Relaxed structures: AgBiF4

In AgBiF4, every Bi atom was replaced by P, As or Sb. Each began in the structure of AgBiF4, and the atoms and the lattice relaxed within its symmetry.

AgBiF4 (P4/mmm), relaxed in PBEsol+D4 (our DFT code):
{"group": "P4/mmm", "cell": {"a": 3.934, "c": 5.749}, "sites": [["Ag", "1a", 0, 0, 0], ["Bi", "1d", 0.5, 0.5, 0.5], ["F", "4i", 0, 0.5, 0.2708]]}

AgAsF4 (P4/mmm), unstable to distortion according to a learned potential, relaxed in r2SCAN (our DFT code):
{"group": "P4/mmm", "cell": {"a": 3.653, "c": 5.884}, "sites": [["Ag", "1a", 0, 0, 0], ["As", "1d", 0.5, 0.5, 0.5], ["F", "4i", 0, 0.5, 0.2915]]}

AgAsF4 (P4/mmm), unstable to distortion according to a learned potential, relaxed in PBEsol (VASP):
{"group": "P4/mmm", "cell": {"a": 3.643, "c": 5.842}, "sites": [["Ag", "1a", 0, 0, 0], ["As", "1d", 0.5, 0.5, 0.5], ["F", "4i", 0, 0.5, 0.29]]}

AgSbF4 (P4/mmm), unstable to distortion according to a learned potential, relaxed in r2SCAN (our DFT code):
{"group": "P4/mmm", "cell": {"a": 3.875, "c": 5.839}, "sites": [["Ag", "1a", 0, 0, 0], ["F", "4i", 0, 0.5, 0.2788], ["Sb", "1d", 0.5, 0.5, 0.5]]}

AgSbF4 (P4/mmm), unstable to distortion according to a learned potential, relaxed in PBEsol (VASP):
{"group": "P4/mmm", "cell": {"a": 3.854, "c": 5.801}, "sites": [["Ag", "1a", 0, 0, 0], ["F", "4i", 0, 0.5, 0.2778], ["Sb", "1d", 0.5, 0.5, 0.5]]}

AgSbF4 (P4/mmm), unstable to distortion according to a learned potential, relaxed in PBEsol+D4 (our DFT code):
{"group": "P4/mmm", "cell": {"a": 3.853, "c": 5.774}, "sites": [["Ag", "1a", 0, 0, 0], ["F", "4i", 0, 0.5, 0.2762], ["Sb", "1d", 0.5, 0.5, 0.5]]}
